Relaxed surfaces of ThFe2Si2 (I4/mmm)

Miller indices refer to the conventional cell with roughly a = 4.0 Å, c = 9.5 Å. A slab's termination, or an adsorbate's site, needn't be the most stable one. Unless it was free, the lattice is the bulk crystal's, which may come from another functional.

A (001) slab (16 Fe, 16 Si and 8 Th atoms), relaxed in RPBE:
40
Lattice="5.7471 0 0 0 11.4988 0 0 0 25.3003" pbc="T T F"
Th 0 0 8.213
Th 2.874 8.624 8.213
Si 2.874 0.028 9.057
Si 0 8.596 9.057
Si 0 2.918 9.242
Si 2.874 5.706 9.242
Fe 1.447 1.429 10.207
Fe 4.3 1.429 10.207
Fe 1.426 7.195 10.207
Fe 4.321 7.195 10.207
Fe 1.437 10.061 10.204
Fe 4.31 10.061 10.204
Fe 1.437 4.312 10.293
Fe 4.31 4.312 10.293
Si 2.874 2.87 11.319
Si 0 5.754 11.319
Si 0 0.018 11.356
Si 2.874 8.606 11.356
Th 2.874 0.012 12.65
Th 0 2.901 12.65
Th 2.874 5.723 12.65
Th 0 8.612 12.65
Si 0 0.018 13.945
Si 2.874 8.606 13.945
Si 2.874 2.87 13.981
Si 0 5.754 13.981
Fe 1.437 4.312 15.008
Fe 4.31 4.312 15.008
Fe 1.447 1.429 15.094
Fe 4.3 1.429 15.094
Fe 1.426 7.195 15.094
Fe 4.321 7.195 15.094
Fe 1.437 10.061 15.096
Fe 4.31 10.061 15.096
Si 0 2.918 16.058
Si 2.874 5.706 16.058
Si 2.874 0.028 16.243
Si 0 8.596 16.243
Th 0 0 17.087
Th 2.874 8.624 17.087

A (001) slab with H added as an adsorbate (16 Fe, 1 H, 16 Si and 8 Th atoms), relaxed in RPBE with the first 26 atoms held:
41
Lattice="5.7471 0 0 0 11.4988 0 0 0 25.3003" pbc="T T F"
Th 0 0 6.963
Th 2.874 8.624 6.963
Si 2.874 0.028 7.807
Si 0 8.596 7.807
Si 0 2.918 7.992
Si 2.874 5.706 7.992
Fe 1.447 1.429 8.957
Fe 4.3 1.429 8.957
Fe 1.437 4.312 9.043
Fe 4.31 4.312 9.043
Fe 1.426 7.195 8.957
Fe 4.321 7.195 8.957
Fe 1.437 10.061 8.954
Fe 4.31 10.061 8.954
Si 0 0.018 10.106
Si 2.874 2.87 10.069
Si 0 5.754 10.069
Si 2.874 8.606 10.106
Th 2.874 0.012 11.4
Th 0 2.901 11.4
Th 2.874 5.723 11.4
Th 0 8.612 11.4
Si 0 0.018 12.695
Si 2.874 2.87 12.731
Si 0 5.754 12.731
Si 2.874 8.606 12.695
Fe 4.299 1.43 13.836
Fe 1.433 1.452 13.789
Fe 1.437 4.312 13.764
Fe 4.31 4.312 13.765
Fe 1.441 7.172 13.789
Fe 4.322 7.194 13.836
Fe 1.437 10.061 13.814
Fe 4.31 10.061 13.876
Si 0 2.898 14.799
Si 2.874 5.726 14.799
Si 2.815 0.053 14.926
Si 0.059 8.572 14.926
Th 2.99 8.719 15.933
Th 5.631 11.404 15.933
H 4.31 10.061 17.305

A (001) slab with H added as an adsorbate (16 Fe, 1 H, 16 Si and 8 Th atoms), relaxed in RPBE with the first 26 atoms held:
41
Lattice="5.7471 0 0 0 11.4988 0 0 0 25.3003" pbc="T T F"
Th 0 0 6.963
Th 2.874 8.624 6.963
Si 2.874 0.028 7.807
Si 0 8.596 7.807
Si 0 2.918 7.992
Si 2.874 5.706 7.992
Fe 1.447 1.429 8.957
Fe 4.3 1.429 8.957
Fe 1.437 4.312 9.043
Fe 4.31 4.312 9.043
Fe 1.426 7.195 8.957
Fe 4.321 7.195 8.957
Fe 1.437 10.061 8.954
Fe 4.31 10.061 8.954
Si 0 0.018 10.106
Si 2.874 2.87 10.069
Si 0 5.754 10.069
Si 2.874 8.606 10.106
Th 2.874 0.012 11.4
Th 0 2.901 11.4
Th 2.874 5.723 11.4
Th 0 8.612 11.4
Si 0 0.018 12.695
Si 2.874 2.87 12.731
Si 0 5.754 12.731
Si 2.874 8.606 12.695
Fe 1.443 1.434 13.824
Fe 4.304 1.434 13.824
Fe 1.43 4.304 13.781
Fe 4.317 4.304 13.781
Fe 1.438 10.063 13.841
Fe 4.31 10.063 13.841
Fe 1.427 7.192 13.852
Fe 4.32 7.192 13.852
Si 2.874 5.69 14.813
Si 0 2.902 14.885
Si 2.874 0.042 14.968
Si 0 8.615 14.989
Th 2.874 8.642 15.833
Th 0 0.069 15.852
H 0 2.51 16.433

A (001) slab with H added as an adsorbate (16 Fe, 1 H, 16 Si and 8 Th atoms), relaxed in RPBE with the first 26 atoms held:
41
Lattice="5.7471 0 0 0 11.4988 0 0 0 25.3003" pbc="T T F"
Th 0 0 6.963
Th 2.874 8.624 6.963
Si 2.874 0.028 7.807
Si 0 8.596 7.807
Si 0 2.918 7.992
Si 2.874 5.706 7.992
Fe 1.447 1.429 8.957
Fe 4.3 1.429 8.957
Fe 1.437 4.312 9.043
Fe 4.31 4.312 9.043
Fe 1.426 7.195 8.957
Fe 4.321 7.195 8.957
Fe 1.437 10.061 8.954
Fe 4.31 10.061 8.954
Si 0 0.018 10.106
Si 2.874 2.87 10.069
Si 0 5.754 10.069
Si 2.874 8.606 10.106
Th 2.874 0.012 11.4
Th 0 2.901 11.4
Th 2.874 5.723 11.4
Th 0 8.612 11.4
Si 0 0.018 12.695
Si 2.874 2.87 12.731
Si 0 5.754 12.731
Si 2.874 8.606 12.695
Fe 1.449 1.426 13.846
Fe 4.298 1.425 13.845
Fe 1.437 4.308 13.764
Fe 4.31 4.309 13.764
Fe 1.438 7.187 13.865
Fe 4.31 7.188 13.865
Fe 1.45 10.07 13.868
Fe 4.295 10.071 13.861
Si 0 2.911 14.814
Si 2.873 5.696 14.827
Si 0.001 8.614 14.872
Si 2.872 0.05 15.034
Th 2.891 8.65 15.846
Th 5.742 0.015 15.862
H 5.665 8.975 16.538

A (001) slab with O added as an adsorbate (16 Fe, 1 O, 16 Si and 8 Th atoms), relaxed in RPBE with the first 26 atoms held:
41
Lattice="5.7471 0 0 0 11.4988 0 0 0 25.3003" pbc="T T F"
Th 0 0 6.963
Th 2.874 8.624 6.963
Si 2.874 0.028 7.807
Si 0 8.596 7.807
Si 0 2.918 7.992
Si 2.874 5.706 7.992
Fe 1.447 1.429 8.957
Fe 4.3 1.429 8.957
Fe 1.437 4.312 9.043
Fe 4.31 4.312 9.043
Fe 1.426 7.195 8.957
Fe 4.321 7.195 8.957
Fe 1.437 10.061 8.954
Fe 4.31 10.061 8.954
Si 0 0.018 10.106
Si 2.874 2.87 10.069
Si 0 5.754 10.069
Si 2.874 8.606 10.106
Th 2.874 0.012 11.4
Th 0 2.901 11.4
Th 2.874 5.723 11.4
Th 0 8.612 11.4
Si 0 0.018 12.695
Si 2.874 2.87 12.731
Si 0 5.754 12.731
Si 2.874 8.606 12.695
Fe 1.443 1.44 13.833
Fe 4.339 1.473 13.762
Fe 1.437 4.312 13.771
Fe 4.31 4.312 13.772
Fe 1.43 7.184 13.833
Fe 4.282 7.151 13.762
Fe 4.31 10.061 13.815
Fe 1.437 10.062 13.88
Si 2.963 0.079 14.84
Si 0.004 2.905 14.812
Si 2.869 5.72 14.812
Si 5.658 8.545 14.841
Th 2.677 8.76 16.043
Th 0.198 11.363 16.043
O 1.439 10.063 17.289

A (001) slab with O added as an adsorbate (16 Fe, 1 O, 16 Si and 8 Th atoms), relaxed in RPBE with the first 26 atoms held:
41
Lattice="5.7471 0 0 0 11.4988 0 0 0 25.3003" pbc="T T F"
Th 0 0 6.963
Th 2.874 8.624 6.963
Si 2.874 0.028 7.807
Si 0 8.596 7.807
Si 0 2.918 7.992
Si 2.874 5.706 7.992
Fe 1.447 1.429 8.957
Fe 4.3 1.429 8.957
Fe 1.437 4.312 9.043
Fe 4.31 4.312 9.043
Fe 1.426 7.195 8.957
Fe 4.321 7.195 8.957
Fe 1.437 10.061 8.954
Fe 4.31 10.061 8.954
Si 0 0.018 10.106
Si 2.874 2.87 10.069
Si 0 5.754 10.069
Si 2.874 8.606 10.106
Th 2.874 0.012 11.4
Th 0 2.901 11.4
Th 2.874 5.723 11.4
Th 0 8.612 11.4
Si 0 0.018 12.695
Si 2.874 2.87 12.731
Si 0 5.754 12.731
Si 2.874 8.606 12.695
Fe 1.435 1.442 13.849
Fe 1.44 4.322 13.761
Fe 4.307 4.317 13.768
Fe 1.422 7.198 13.825
Fe 4.323 7.197 13.829
Fe 4.334 10.045 13.793
Fe 4.306 1.42 13.866
Fe 1.434 10.055 13.851
Si 0.006 2.914 14.802
Si 2.873 5.738 14.801
Si 2.832 0.019 14.888
Si 0.002 8.592 14.997
Th 2.884 8.727 15.904
Th 5.545 11.471 15.92
O 3.282 11.037 16.592
